Relaxed structures: amorphous SiO2/HfO2 with an oxide layer of 75% Y and 25% Be

Each slab has the added oxide between SiO2 below and HfO2 above. Learned potentials melted, quenched and relaxed it. DFT then relaxed only its middle, for up to 12 steps.

A slab (Be2Hf24O107Si24Y6), relaxed in r2SCAN:
163
Lattice="10.5 0 0 0 10.5 0 0 0 29" pbc="T T F"
O 6.974 1.133 5.248
O 4.211 0.313 5.429
O 9.504 0.503 5.438
O 8.792 3.213 5.438
O 1.548 0.157 5.472
Si 8.408 1.641 5.837
O 10.424 8.464 5.966
Si 5.689 0.572 6.099
Si 2.854 0.858 6.144
O 9.564 5.928 6.086
Si 0.152 10.073 6.132
O 3.076 2.492 6.22
Si 8.686 4.574 6.383
O 7.142 5.053 6.365
O 6.045 9.573 6.593
Si 9.586 7.378 6.863
O 4.683 4.481 6.982
O 8.088 7.968 6.963
O 5.433 1.809 7.135
Si 4.251 2.934 7.281
Si 5.97 5.375 7.429
O 8.391 1.663 7.472
O 5.741 6.997 7.508
Si 6.633 8.383 7.506
O 2.651 0.529 7.755
O 0.504 2.255 7.81
O 0.215 10.229 7.767
O 9.149 4.119 7.877
Si 9.465 2.589 8.274
Si 1.196 0.878 8.389
O 10.138 7.206 8.397
O 3.826 2.789 8.821
O 6.43 4.784 8.864
O 6.766 9.087 8.948
O 9.334 2.38 9.871
O 0.857 0.76 9.981
Si 10.297 7.456 9.96
O 2.059 4.32 10.159
O 0.998 8.537 10.211
Si 3.401 3.386 10.261
Si 7.712 9.111 10.273
Si 6.019 5.045 10.431
O 8.825 7.977 10.441
O 8.57 0.057 10.518
Si 9.911 1.083 10.648
O 4.56 4.409 10.742
O 0.203 6.1 10.74
O 5.994 6.59 10.808
O 2.722 6.765 11.108
Si 1.654 5.499 11.191
O 3.2 2.191 11.285
O 7.002 4.206 11.426
Si 2.141 8.302 11.365
O 6.7 9.392 11.539
O 3.486 9.166 11.559
O 6.361 1.588 11.706
Be 7.284 0.384 11.763
O 10.141 1.295 12.225
Y 5.052 7.755 12.269
Si 6.778 2.987 12.451
O 1.657 4.979 12.709
O 1.3 8.276 12.752
Y 4.134 1.318 12.885
O 8.054 0.147 13.225
O 8.203 2.785 13.222
Be 7.072 9.376 13.369
Si 9.054 1.421 13.457
O 7.177 7.828 13.497
O 5.64 3.086 13.596
O 5.588 9.925 13.922
O 2.621 0.086 14.003
O 3.712 7.165 14.05
O 3.122 2.857 14.383
Hf 2.195 8.689 14.419
Hf 2.273 4.745 14.554
O 8.303 5.48 14.714
O 9.773 1.685 14.841
Si 7.618 6.925 14.796
Y 1.474 1.599 15.142
O 0.826 3.811 15.401
O 0.597 9.283 15.442
O 6.158 6.695 15.505
Si 5.164 9.971 15.493
O 8.685 7.926 15.562
O 1.754 6.555 15.708
Y 5.197 3.217 15.753
O 3.922 4.969 15.837
O 3.895 8.996 15.832
Y 9.146 3.904 15.882
O 4.789 0.959 16.031
Hf 4.296 6.895 16.015
Si 9.739 8.915 16.236
O 6.396 9.448 16.431
O 9.114 10.316 16.687
O 2.28 1.338 17.145
O 7.138 3.241 17.056
O 10.015 5.193 17.561
Hf 1.134 6.381 17.615
O 10.299 8.079 17.595
O 9.953 2.231 17.843
O 4.271 3.003 17.839
O 3.102 7.262 17.823
O 6.236 7.314 17.969
Si 6.347 8.928 17.979
Hf 8.32 0.847 18.204
Hf 4.206 0.931 18.164
O 6.311 1.138 18.304
Hf 1.001 1.065 18.617
O 4.9 9.467 18.569
O 7.715 9.384 18.743
O 1.821 4.92 18.885
Hf 6.396 3.098 19.067
O 2.601 10.332 19.136
O 7.678 4.689 19.302
O 9.964 10.439 19.288
Y 9.811 3.907 19.355
Hf 3.197 8.411 19.445
Hf 3.285 3.785 19.535
Hf 9.708 8.497 19.53
O 5.065 4.721 19.58
Hf 6.472 6.247 19.616
O 1.143 7.636 19.791
O 8.172 2.181 19.864
O 1.401 2.428 19.929
O 4.549 2.033 20
O 8.289 7.191 20.055
O 4.713 7.296 20.121
O 2.978 3.444 21.656
O 6.489 3.442 21.658
O 9.985 3.443 21.659
O 2.981 8.691 21.651
O 6.489 8.691 21.652
O 9.984 8.692 21.651
O 6.485 0.914 21.848
O 6.482 6.162 21.847
O 2.98 0.915 21.85
O 9.982 0.915 21.853
O 2.984 6.163 21.851
O 9.981 6.163 21.851
Hf 1.231 2.03 22.142
Hf 4.732 2.028 22.135
Hf 8.234 2.032 22.14
Hf 1.231 7.278 22.133
Hf 4.733 7.278 22.136
Hf 8.232 7.28 22.133
Hf 2.981 4.692 23.242
Hf 6.482 4.694 23.241
Hf 9.981 4.693 23.244
Hf 2.981 9.939 23.237
Hf 6.484 9.943 23.237
Hf 9.982 9.94 23.239
O 1.234 3.396 23.618
O 4.729 3.397 23.606
O 8.237 3.397 23.617
O 1.234 8.643 23.607
O 4.733 8.646 23.606
O 8.235 8.646 23.609
O 1.231 0.586 23.668
O 4.733 0.587 23.66
O 8.232 0.589 23.667
O 1.231 5.839 23.665
O 4.734 5.84 23.668
O 8.228 5.841 23.665

A slab (Be2Hf24O107Si24Y6), relaxed in r2SCAN:
163
Lattice="10.5 0 0 0 10.5 0 0 0 29" pbc="T T F"
O 3.003 5.303 5.273
O 2.218 7.992 5.306
O 0.328 6.162 5.506
O 0.389 10.054 5.543
O 3.007 0.001 5.835
O 3.948 2.685 5.826
Si 1.937 6.441 5.811
O 8.006 0.011 5.964
O 9.13 8.247 6.032
Si 4.059 4.326 6.119
O 5.602 4.932 6.053
Si 1.809 9.397 6.068
O 8.254 5.712 6.27
Si 9.46 9.825 6.327
Si 9.542 6.713 6.384
Si 3.913 1.186 6.545
O 5.473 0.71 6.701
Si 6.841 5.403 7.05
Si 6.946 0.243 7.207
O 2.064 6.485 7.436
O 3.537 4.511 7.599
O 1.465 8.93 7.631
O 9.767 10.467 7.817
O 6.519 6.773 7.873
O 10.076 6.903 7.91
O 3.166 1.264 7.991
O 7.048 4.171 8.105
O 6.835 9.361 8.077
O 7.665 1.368 8.158
Si 1.074 7.456 8.271
Si 3.411 2.981 8.531
Si 9.141 1.09 8.833
Si 6.793 7.977 8.932
O 10.055 2.446 9.069
O 4.919 2.944 9.211
O 2.144 3.242 9.46
Si 6.06 4.085 9.489
O 5.306 8.071 9.572
O 1.012 7.51 9.893
O 7.947 7.505 9.919
Si 0.602 3.278 9.997
O 0.02 4.724 10.17
O 5.193 5.241 10.293
O 9.26 0.482 10.356
O 7.272 4.01 10.641
Y 8.855 5.852 10.924
O 2.815 6.073 10.95
O 1.31 10.378 10.876
Si 5.08 8.618 11.041
O 3.75 9.527 10.983
Si 0.031 0.774 11.324
Si 1.543 6.971 11.326
O 6.883 1.663 11.363
O 0.651 2.316 11.361
O 6.368 9.521 11.435
Si 4.318 5.87 11.524
Si 2.422 9.727 11.845
Si 7.375 3.077 12.023
O 4.926 7.309 11.998
Si 6.412 0.394 12.265
O 0.415 6.25 12.273
O 1.923 8.238 12.276
O 8.876 3.425 12.568
O 4.91 0.59 12.803
O 10.253 0.508 12.871
O 4.087 5.006 12.878
O 8.547 6.581 12.961
O 2.579 0.007 13.269
O 6.527 3.423 13.324
O 7.497 0.279 13.447
Si 9.983 6.532 13.657
Y 1.308 1.958 13.915
O 1.838 4.222 14.104
Si 3.138 5.198 14.221
Si 4.141 0.573 14.274
Y 9.229 9.711 14.318
O 10.462 7.907 14.362
O 3.425 2.007 14.604
Hf 8.547 3.717 14.61
O 2.761 6.715 14.627
O 10.04 5.365 14.8
Be 7.079 0.767 14.89
O 5.562 0.882 15.095
O 10.345 2.936 15.17
Y 5.454 3.129 15.245
Be 0.747 4.3 15.285
Y 1.909 8.552 15.29
O 7.229 5.053 15.447
O 3.612 9.975 15.43
O 0.378 0.025 15.471
O 4.048 4.724 15.484
O 7.549 2.238 15.555
O 7.857 10.21 15.913
O 1.293 4.592 16.774
Hf 7.193 5.969 17.17
O 5.53 7.211 17.229
O 2.005 1.812 17.313
Y 3.632 5.915 17.267
O 1.713 7.178 17.275
O 8.98 7.177 17.286
O 2.01 9.721 17.285
Hf 3.741 0.376 17.395
Hf 0.392 0.59 17.406
Hf 7.095 0.753 17.425
O 5.236 1.98 17.368
O 5.502 9.937 17.467
O 9.078 1.491 17.627
O 5.917 4.609 17.834
O 8.736 4.621 17.79
Hf 0.05 5.778 17.766
O 0.019 9.562 18.714
O 3.507 4.356 18.788
Hf 5.454 8.433 18.829
O 7.493 9.735 18.827
Hf 9.1 3.009 18.941
Hf 1.934 3.142 18.864
Hf 1.95 8.427 18.886
Hf 8.891 8.365 18.944
Hf 5.206 3.18 18.973
O 3.674 9.628 19.049
O 0.285 4.343 19.204
O 7.158 2.174 19.265
O 3.682 7.149 19.284
O 7.182 7.089 19.335
O 0.302 1.803 19.377
O 3.62 1.843 19.397
O 0.198 7.069 19.395
O 1.942 3.006 21.031
O 5.439 3.007 21.028
O 8.94 3.008 21.028
O 1.943 8.254 21.015
O 5.446 8.257 21.014
O 8.949 8.254 21.012
O 1.944 0.479 21.219
O 5.443 0.481 21.223
O 8.945 0.481 21.216
O 1.946 5.724 21.214
O 5.444 5.728 21.207
O 8.944 5.727 21.212
Hf 0.194 1.595 21.51
Hf 3.693 1.596 21.515
Hf 7.195 1.596 21.512
Hf 0.196 6.842 21.495
Hf 3.695 6.843 21.493
Hf 7.195 6.845 21.493
Hf 1.945 4.26 22.613
Hf 5.444 4.263 22.608
Hf 8.942 4.261 22.61
Hf 1.944 9.503 22.603
Hf 5.445 9.505 22.604
Hf 8.946 9.503 22.6
O 0.194 0.148 23.032
O 3.691 0.152 23.037
O 7.197 0.152 23.033
O 0.19 2.961 22.985
O 3.695 2.964 22.988
O 7.192 2.966 22.984
O 0.194 5.404 23.028
O 3.696 5.409 23.029
O 7.191 5.41 23.027
O 0.194 8.206 22.971
O 3.698 8.211 22.966
O 7.197 8.212 22.966

A slab (Be2Hf24O107Si24Y6), relaxed in r2SCAN:
163
Lattice="10.5 0 0 0 10.5 0 0 0 29" pbc="T T F"
O 7.656 1.917 5.434
O 2.867 2.865 5.399
O 5.545 3.432 5.365
O 0.218 3.483 5.36
O 0.972 0.906 5.497
O 0.403 8.743 5.554
O 8.999 10.304 5.553
O 10.279 6.094 5.671
O 8.203 4.44 5.77
Si 1.363 2.436 5.887
Si 7.058 3.302 5.982
Si 9.795 4.607 6.121
O 2.228 7.192 6.083
Si 0.024 10.211 6.075
Si 4.264 2.882 6.245
Si 7.805 0.562 6.299
Si 0.621 7.326 6.294
O 6.435 10.212 6.295
O 4.045 9.175 6.544
O 4.459 1.349 6.773
Si 3.308 7.849 7.092
Si 5.028 10.358 7.077
O 4.31 6.599 7.382
O 1.403 2.57 7.509
O 4.238 3.925 7.502
O 6.815 3.069 7.553
O 10.083 4.404 7.732
O 0.079 10.281 7.713
O 8.265 0.832 7.844
O 2.075 5.135 7.914
O 0.199 7.421 7.878
Si 3.682 5.298 8.136
Si 1.043 3.939 8.309
O 2.537 8.238 8.481
O 5.268 10.115 8.656
Si 9.358 0.05 8.765
Si 6.818 3.252 9.146
Si 1.099 7.857 9.163
O 8.467 9.259 9.205
O 6.589 4.854 9.396
O 5.761 2.115 9.703
O 3.819 5.399 9.807
Si 5.398 0.552 9.942
O 0.964 3.685 9.851
O 9.782 0.988 10.036
O 8.12 2.927 10.052
O 0.53 9.041 10.083
O 8.997 5.778 10.256
O 1.123 6.664 10.325
O 6.931 7.464 10.275
Si 7.404 5.881 10.402
Si 7.529 8.946 10.468
O 3.975 0.508 10.713
O 6.504 10.184 10.796
Si 9.148 2.129 10.998
Hf 0.133 4.97 11.159
Si 3.517 5.44 11.411
O 8.577 9.082 11.762
O 9.968 3.171 11.896
O 6.99 5.384 11.876
Y 0.154 8.027 11.931
O 2.119 4.814 12.013
O 3.721 6.959 12.044
O 8.368 1.254 12.211
Si 3.892 0.459 12.319
O 4.513 4.452 12.268
Be 6.007 4.476 12.587
O 4.424 9.478 12.745
O 4.723 1.74 12.847
O 10.049 6.103 12.806
O 2.382 0.782 12.87
Si 8.815 10.295 12.86
Si 3.55 8.159 13.086
O 1.994 8.652 13.158
Be 1.428 10.143 13.248
O 10.394 10.096 13.154
Y 2.864 3.077 13.311
O 7.169 7.548 13.506
O 6.753 3.847 13.774
Y 8.097 5.757 13.845
Y 6.635 1.737 13.887
O 7.844 10.246 14.12
O 4.104 7.788 14.645
O 5.26 0.215 15.012
Y 6.524 8.575 15.064
O 2.453 2.988 15.317
O 7.523 6.481 15.943
Si 3.111 7.974 15.97
O 2.54 9.479 16.012
O 2.086 6.774 16.154
O 6.535 2.174 16.3
Si 5.736 0.74 16.433
O 6.971 10.216 16.721
Y 2.116 3.039 17.372
O 3.882 7.938 17.508
O 4.526 0.729 17.581
O 0.845 4.825 17.645
O 9.242 1.299 17.76
O 8.589 4.526 17.89
O 3.5 4.686 17.898
Hf 7.718 6.443 17.868
O 6.483 8.097 17.883
O 9.029 8.053 17.939
Hf 7.754 2.669 17.957
Hf 2.656 9.899 17.972
Hf 2.211 6.264 18.124
O 1.46 0.879 18.206
O 1.438 8.421 18.541
Hf 7.696 9.687 18.477
O 6.025 3.175 18.887
O 7.063 1.063 18.994
O 6.084 6.046 19.148
Hf 10.167 4.581 19.34
Hf 5.079 7.927 19.337
Hf 10.323 1.319 19.407
Hf 4.732 4.53 19.45
Hf 5.166 1.114 19.544
O 0.894 2.993 19.461
Hf 10.26 7.913 19.515
O 0.892 6.222 19.706
O 3.71 9.841 19.765
O 3.781 2.68 19.934
O 8.889 2.836 19.891
O 8.874 6.334 19.871
O 3.619 6.421 19.871
O 6.217 9.552 19.858
O 9.32 9.838 19.868
O 4.861 1.053 21.562
O 10.112 1.054 21.564
O 4.863 4.555 21.564
O 10.114 4.555 21.565
O 4.863 8.053 21.565
O 10.113 8.053 21.564
O 2.334 1.052 21.759
O 7.585 1.051 21.758
O 2.334 4.55 21.759
O 7.585 4.551 21.76
O 2.335 8.049 21.76
O 7.584 8.051 21.759
Hf 3.448 2.8 22.047
Hf 8.7 2.8 22.048
Hf 3.449 6.301 22.049
Hf 8.699 6.302 22.048
Hf 3.448 9.801 22.047
Hf 8.698 9.801 22.046
Hf 0.862 1.049 23.148
Hf 6.112 1.049 23.148
Hf 6.113 4.549 23.149
Hf 0.863 8.048 23.149
Hf 6.113 8.049 23.148
Hf 0.863 4.549 23.15
O 4.817 2.803 23.519
O 10.066 2.803 23.522
O 4.816 6.303 23.523
O 10.066 6.305 23.524
O 4.816 9.804 23.52
O 10.067 9.803 23.521
O 2.008 2.799 23.573
O 7.258 2.799 23.572
O 2.007 6.297 23.572
O 7.257 6.299 23.571
O 2.008 9.799 23.57
O 7.258 9.799 23.57

A slab (Be2Hf24O107Si24Y6), relaxed in r2SCAN:
163
Lattice="10.5 0 0 0 10.5 0 0 0 29" pbc="T T F"
O 1.528 5.65 5.338
O 10.086 7.745 5.438
O 2.357 2.89 5.54
O 7.409 8.107 5.526
O 4.692 8.739 5.479
O 2.846 0.21 5.587
O 0.362 1.265 5.613
O 3.949 4.829 5.963
Si 0.961 7.053 6.02
O 2.122 8.178 5.958
O 8.904 10.155 6.007
Si 1.901 1.433 6.101
Si 2.369 4.428 6.093
O 8.444 2.309 6.239
Si 8.849 8.543 6.159
Si 3.306 9.261 6.185
O 6.804 4.389 6.252
Si 5.981 8.136 6.289
Si 9.491 1.085 6.459
Si 5.364 5.053 6.733
O 5.612 6.641 6.773
Si 8.04 3.655 7.062
O 9.398 4.539 7.314
O 1.598 4.3 7.549
O 0.579 6.617 7.537
O 6.166 9.104 7.597
O 1.927 1.31 7.734
O 8.875 8.168 7.733
O 3.611 9.394 7.785
O 9.86 1.13 8.046
Si 0.256 5.11 8.052
O 5.057 4.369 8.164
O 7.438 3.297 8.539
Si 4.966 9.235 8.676
Si 0.757 1.27 8.851
Si 6.078 3.814 9.309
Si 9.156 8.201 9.338
O 5.13 0.024 9.602
O 4.696 7.939 9.619
O 0.197 5.126 9.662
O 1.216 10.486 9.68
O 0.818 2.544 9.78
O 2.465 6.372 9.844
O 0.228 8.135 9.767
O 5.609 2.519 10.091
O 8.605 9.558 10.095
O 8.466 6.957 10.185
O 6.108 4.986 10.443
Si 3.478 7.399 10.55
Si 4.83 1.238 10.613
Si 1.063 9.23 10.643
O 3.275 1.67 10.672
Si 1.42 5.454 10.707
Si 1.956 2.574 10.938
O 2.305 4.129 11.076
O 2.524 8.634 11.067
O 4.205 6.539 11.727
Si 8.975 9.746 11.695
Si 5.565 5.643 11.835
Si 8.252 6.939 11.805
O 0.102 9.777 11.85
O 5.404 0.818 12.064
O 0.922 6.07 12.092
O 1.18 1.923 12.185
O 6.692 6.768 12.21
O 8.107 0.426 12.347
O 8.597 8.374 12.452
O 8.939 5.89 12.849
Si 6.678 0.652 13.13
O 5.603 4.678 13.108
O 2.782 0.039 13.238
Be 10.457 5.997 13.256
Si 2.042 1.45 13.479
O 2.924 2.792 13.813
O 6.718 1.94 14.049
O 6.197 9.807 13.951
Hf 4.221 9.763 14.32
Y 5.016 3.158 14.581
Y 7.23 5.954 14.584
O 0.998 1.467 14.7
O 0.289 5.855 14.809
O 5.375 6.923 14.932
O 4.309 0.975 15.225
Y 1.321 3.731 15.201
O 0.064 8.965 15.566
O 3.449 8.624 15.734
O 6.628 4.279 15.824
O 3.305 4.605 15.87
O 9.953 3.016 16.211
Hf 3.978 6.563 16.164
O 8.301 7.248 16.212
Y 0.001 0.469 16.29
Hf 10.36 7.265 16.29
Be 4.75 1.07 16.648
O 4.901 2.515 17.297
O 2.063 7.264 17.299
Y 6.973 8.809 17.38
O 8.574 10.352 17.427
O 1.671 2.426 17.481
O 4.971 10.307 17.492
O 4.919 7.692 17.638
O 1.653 10.265 17.644
O 1.383 4.871 17.708
Hf 6.643 3.889 17.764
O 4.907 5.17 17.774
O 8.524 4.731 17.869
Hf 3.22 8.994 17.931
Hf 10.294 3.638 18.004
Hf 3.204 3.698 18.005
O 10.15 7.15 18.433
O 7.215 2.197 18.71
O 10.194 2.034 19.116
O 7.002 7.398 19.066
Hf 1.604 1.006 19.248
Hf 1.556 6.339 19.17
Hf 8.601 0.662 19.258
Y 5.189 1.123 19.276
Hf 8.574 6.156 19.293
Hf 5.074 6.479 19.324
O 3.253 2.299 19.45
O 3.233 7.55 19.505
O 6.677 4.935 19.685
O 3.196 4.997 19.651
O 6.876 10.137 19.707
O 3.261 10.188 19.68
O 10.329 4.982 19.793
O 10.342 10.169 19.805
O 1.542 0.857 21.392
O 5.043 0.856 21.394
O 8.545 0.859 21.393
O 1.545 6.106 21.392
O 5.043 6.106 21.389
O 8.543 6.108 21.391
O 1.547 3.58 21.588
O 5.045 3.579 21.589
O 8.545 3.581 21.587
O 1.549 8.831 21.59
O 5.046 8.829 21.589
O 8.545 8.831 21.588
Hf 3.296 4.694 21.876
Hf 6.795 4.695 21.875
Hf 10.296 4.695 21.874
Hf 3.298 9.945 21.879
Hf 6.796 9.945 21.878
Hf 10.297 9.944 21.876
Hf 1.546 2.108 22.977
Hf 5.046 2.109 22.978
Hf 8.546 2.109 22.977
Hf 1.547 7.358 22.976
Hf 5.045 7.357 22.976
Hf 8.544 7.359 22.976
O 3.293 0.816 23.349
O 6.795 0.816 23.349
O 10.296 0.812 23.349
O 3.298 6.066 23.346
O 6.794 6.065 23.346
O 10.294 6.063 23.346
O 3.296 3.257 23.406
O 6.796 3.257 23.403
O 10.296 3.254 23.399
O 3.296 8.506 23.408
O 6.795 8.506 23.404
O 10.296 8.503 23.399

A slab (Be2Hf24O107Si24Y6), relaxed in r2SCAN:
163
Lattice="10.5 0 0 0 10.5 0 0 0 29" pbc="T T F"
O 2.196 9.582 5.371
O 3.457 1.497 5.51
O 4.907 9.695 5.529
O 2.229 6.995 5.656
O 3.56 4.339 5.753
O 10.252 8.343 5.886
Si 3.481 10.419 5.941
Si 1.383 8.343 6.09
O 7.583 8.795 6.141
Si 3.714 2.834 6.44
Si 2.72 5.62 6.42
Si 6.082 9.27 6.606
O 9.355 0.16 6.726
O 10.402 2.577 6.651
O 1.267 4.969 6.741
Si 9.071 9.065 6.797
O 5.261 2.635 6.96
O 6.335 0.138 7.421
Si 0.986 3.529 7.415
Si 9.438 1.567 7.507
O 2.467 2.821 7.537
O 5.471 8.047 7.47
O 3.37 10.364 7.582
O 7.912 2.169 7.66
O 3.667 6.087 7.666
O 1.453 8.596 7.696
Si 6.341 1.71 7.777
O 9.073 8.654 8.386
Si 4.519 7.212 8.479
Si 2.511 9.425 8.6
O 0.241 3.894 8.788
O 10.253 1.353 8.901
O 9.43 6.233 9.126
O 3.45 8.221 9.19
O 6.045 1.969 9.295
Si 8.909 7.648 9.597
O 5.183 6.403 9.727
O 1.746 10.275 9.734
Si 9.935 4.835 9.893
O 7.354 7.597 9.972
Si 0.582 0.836 10.169
O 3.933 2.329 10.613
O 8.715 4.123 10.639
Si 5.443 1.762 10.734
O 1.305 2.109 10.88
Si 6.199 6.951 10.853
O 9.664 8.201 10.892
O 5.374 0.155 11.004
O 0.41 5.297 11.167
O 10.082 0.22 11.274
Si 2.695 2.599 11.559
O 6.331 2.45 11.831
O 5.575 8.179 11.75
Si 9.355 9.415 11.918
O 2.588 4.17 11.958
O 7.728 9.717 12.046
O 6.616 6.009 12.095
Si 6.095 9.718 12.067
Y 7.526 4.03 12.423
Si 1.251 4.925 12.484
O 2.829 1.774 12.963
O 1.638 6.287 13.328
O 9.948 8.951 13.308
O 0.555 3.926 13.629
O 5.517 9.805 13.568
O 5.606 4.035 13.946
O 9.987 1.146 14.009
Y 5.951 7.39 14.015
Hf 1.372 1.807 14.24
O 7.433 2.163 14.244
O 3.886 7.399 14.405
O 8.295 5.002 14.737
Si 2.468 6.694 14.673
Si 6.038 2.831 14.845
O 1.949 0.111 15.043
Si 8.721 1.468 14.956
Y 10.458 9.313 15.261
Y 4.138 10.131 15.259
O 5.157 1.689 15.608
O 2.465 5.345 15.602
O 1.645 7.724 15.643
O 8.397 0.116 15.747
Y 10.399 4.658 15.711
O 5.965 8.851 15.834
O 1.965 2.835 15.868
O 8.665 8.084 15.867
O 9.298 2.635 15.957
Si 7.299 5.048 16.009
Be 2.934 4.022 16.1
O 6.28 6.296 16.051
Be 7.599 9.251 16.121
O 6.445 3.632 16.306
O 8.318 4.955 17.317
O 3.705 8.963 17.404
O 3.662 3.719 17.489
O 0.35 6.196 17.487
O 0.346 1.03 17.618
O 3.694 1.081 17.565
Hf 5.555 7.814 17.567
Hf 5.373 2.288 17.741
O 0.392 8.834 17.653
O 0.366 3.605 17.76
Hf 2.026 7.521 17.797
O 7.324 9.185 17.76
O 7.29 1.642 17.896
Y 8.977 7.529 17.937
Hf 1.995 2.192 17.976
Hf 9.233 2.244 17.988
O 4.004 6.488 17.96
O 6.749 6.649 18.7
Hf 3.769 10.146 19.148
Hf 3.709 4.929 19.168
Hf 0.321 5.007 19.217
Hf 0.306 10.11 19.203
O 5.43 0.944 19.347
O 5.611 3.844 19.34
Hf 7.522 4.997 19.28
Hf 7.27 10.426 19.264
O 9.119 0.821 19.437
O 2.024 6.084 19.376
O 2.046 0.8 19.482
O 5.444 8.857 19.544
O 2.162 3.526 19.621
O 9.055 3.503 19.62
O 2.124 8.738 19.573
O 9.181 6.058 19.651
O 9.126 8.858 19.714
O 0.341 4.691 21.316
O 3.84 4.69 21.317
O 7.343 4.691 21.316
O 0.341 9.939 21.298
O 3.837 9.938 21.297
O 7.34 9.939 21.3
O 0.342 2.168 21.507
O 3.845 2.165 21.506
O 7.344 2.167 21.508
O 0.341 7.413 21.499
O 3.842 7.413 21.501
O 7.342 7.412 21.5
Hf 2.094 3.282 21.802
Hf 5.593 3.282 21.803
Hf 9.093 3.283 21.802
Hf 2.092 8.53 21.782
Hf 5.592 8.53 21.782
Hf 9.092 8.528 21.783
Hf 0.343 0.693 22.886
Hf 3.843 0.691 22.885
Hf 7.344 0.693 22.887
Hf 0.342 5.949 22.895
Hf 7.341 5.949 22.897
Hf 3.841 5.95 22.896
O 5.591 9.904 23.249
O 2.093 1.843 23.322
O 5.595 1.842 23.325
O 9.093 1.842 23.324
O 2.09 4.657 23.271
O 5.592 4.658 23.271
O 9.091 4.657 23.271
O 2.091 7.099 23.316
O 5.592 7.1 23.318
O 9.091 7.099 23.317
O 2.093 9.904 23.251
O 9.095 9.902 23.25

A slab (Be2Hf24O107Si24Y6), relaxed in r2SCAN:
163
Lattice="10.5 0 0 0 10.5 0 0 0 29" pbc="T T F"
O 2.8 1.732 5.384
O 3.78 4.45 5.477
O 2.109 9.531 5.617
O 5.702 6.305 5.732
O 2.849 6.98 5.809
Si 4.111 5.93 6.128
Si 3.501 2.99 6.166
O 8.087 7.658 6.202
Si 2.239 0.499 6.315
O 0.204 7.961 6.514
Si 1.842 8.138 6.458
O 8.111 5.045 6.605
Si 7.133 6.383 6.604
O 0.777 1.049 6.741
O 4.866 2.257 6.656
O 9.102 10.183 6.72
O 8.94 2.442 7.029
Si 9.228 8.556 6.972
Si 9.775 1.052 7.329
O 2.535 3.349 7.431
O 3.264 0.193 7.596
Si 8.142 3.76 7.63
O 4.159 5.885 7.752
O 6.579 3.515 7.908
O 2.259 8.384 8.027
Si 5.511 2.351 8.131
O 6.653 6.576 8.146
O 4.837 8.443 8.16
Si 3.508 9.333 8.49
Si 5.133 6.892 8.595
O 8.918 8.432 8.562
O 6.283 1.079 8.776
O 9.939 0.973 8.949
Si 2.794 3.078 9
O 8.663 4.085 9.141
O 4.367 2.756 9.199
O 1.864 1.818 9.415
O 2.453 4.245 10.038
Si 8.103 8.847 9.951
Si 0.52 1.305 10.116
O 4.835 6.594 10.14
O 6.467 8.659 10.14
O 3.823 9.604 10.062
Si 6.949 1.002 10.264
O 8.165 10.447 10.298
Si 7.92 3.965 10.579
O 6.473 4.653 10.71
O 7.569 2.369 10.851
Si 5.197 9.351 10.97
O 0.841 10.468 10.977
O 5.746 0.438 11.223
O 10.434 2.364 11.199
O 8.844 8.106 11.157
Si 5.366 5.661 11.373
Si 2.759 4.005 11.644
O 9.06 4.497 11.592
O 3.963 5.052 11.998
O 3.217 2.547 12.096
Si 10.348 3.679 12.18
O 1.288 4.428 12.291
O 4.831 8.875 12.428
Si 1.04 10.064 12.529
O 6.035 6.4 12.588
Si 9.206 8.33 12.728
O 0.327 8.629 12.745
Y 4.5 1.15 13.225
O 2.508 10.293 13.216
O 8.944 6.918 13.441
O 8.388 9.541 13.475
O 0.334 0.585 13.628
Y 8.693 1.305 13.557
O 6.577 1.84 13.671
O 9.884 3.22 13.65
Y 4.814 7.279 14.069
Be 1.681 0.515 14.379
O 7.89 4.871 14.73
Si 8.065 6.479 14.739
O 4.26 2.557 14.91
O 4.724 5.216 15.035
O 6.803 7.491 14.96
Y 6.252 3.502 15.061
O 4.827 9.843 15.116
O 1.715 5.592 15.421
Y 10.289 4.476 15.512
O 1.508 2.92 15.608
Y 7.139 9.651 15.574
O 8.424 1.081 15.68
Hf 3.189 4.139 15.734
O 2.232 0.288 15.785
O 9.142 6.599 15.955
O 2.968 8.164 15.953
Si 3.474 9.705 16.028
Hf 1.418 1.799 17.233
O 10.096 2.955 17.241
Hf 1.792 6.785 17.17
O 6.63 2.939 17.319
O 7.796 8.565 17.329
O 3.474 2.586 17.476
O 3.184 5.187 17.507
O 3.906 10.25 17.527
O 6.789 0.347 17.602
O 10.422 0.446 17.651
Hf 8.626 1.517 17.69
O 0.091 5.482 17.657
O 0.233 8.045 17.811
O 6.932 5.929 18
Hf 8.889 6.878 17.989
Hf 5.164 1.546 18.065
Be 5.706 6.586 18.743
O 2.749 7.625 18.671
O 1.543 2.798 19.024
O 5.465 8.084 19.02
Hf 10.419 4.111 19.145
Hf 6.902 4.175 19.112
Hf 7.086 9.35 19.098
Hf 10.425 9.515 19.128
O 8.542 2.948 19.189
Hf 3.297 4.06 19.178
Hf 3.632 9.179 19.271
O 8.692 0.251 19.499
O 5.177 2.935 19.457
O 5.113 5.447 19.623
O 8.794 5.427 19.613
O 8.763 8.194 19.565
O 1.797 10.273 19.568
O 5.25 0.174 19.652
O 1.685 5.235 19.722
O 3.471 4.214 21.288
O 6.971 4.213 21.29
O 10.471 4.215 21.292
O 3.472 9.462 21.289
O 6.971 9.463 21.29
O 10.47 9.464 21.288
O 3.471 1.49 21.484
O 6.972 1.491 21.486
O 10.471 1.491 21.485
O 3.471 6.741 21.486
O 6.973 6.74 21.486
O 10.473 6.742 21.482
Hf 1.72 0.378 21.771
Hf 5.221 0.377 21.773
Hf 8.72 0.379 21.773
Hf 1.721 5.628 21.774
Hf 5.221 5.628 21.774
Hf 8.722 5.628 21.773
Hf 3.472 2.964 22.872
Hf 6.971 2.965 22.874
Hf 10.472 2.964 22.874
Hf 3.472 8.214 22.873
Hf 6.973 8.213 22.873
Hf 10.472 8.213 22.872
O 1.724 4.258 23.246
O 5.217 4.258 23.247
O 8.718 4.26 23.248
O 1.72 9.508 23.244
O 5.221 9.508 23.246
O 8.72 9.508 23.246
O 1.72 1.817 23.296
O 5.221 1.818 23.298
O 8.722 1.819 23.298
O 1.72 7.068 23.298
O 5.222 7.068 23.298
O 8.724 7.067 23.298
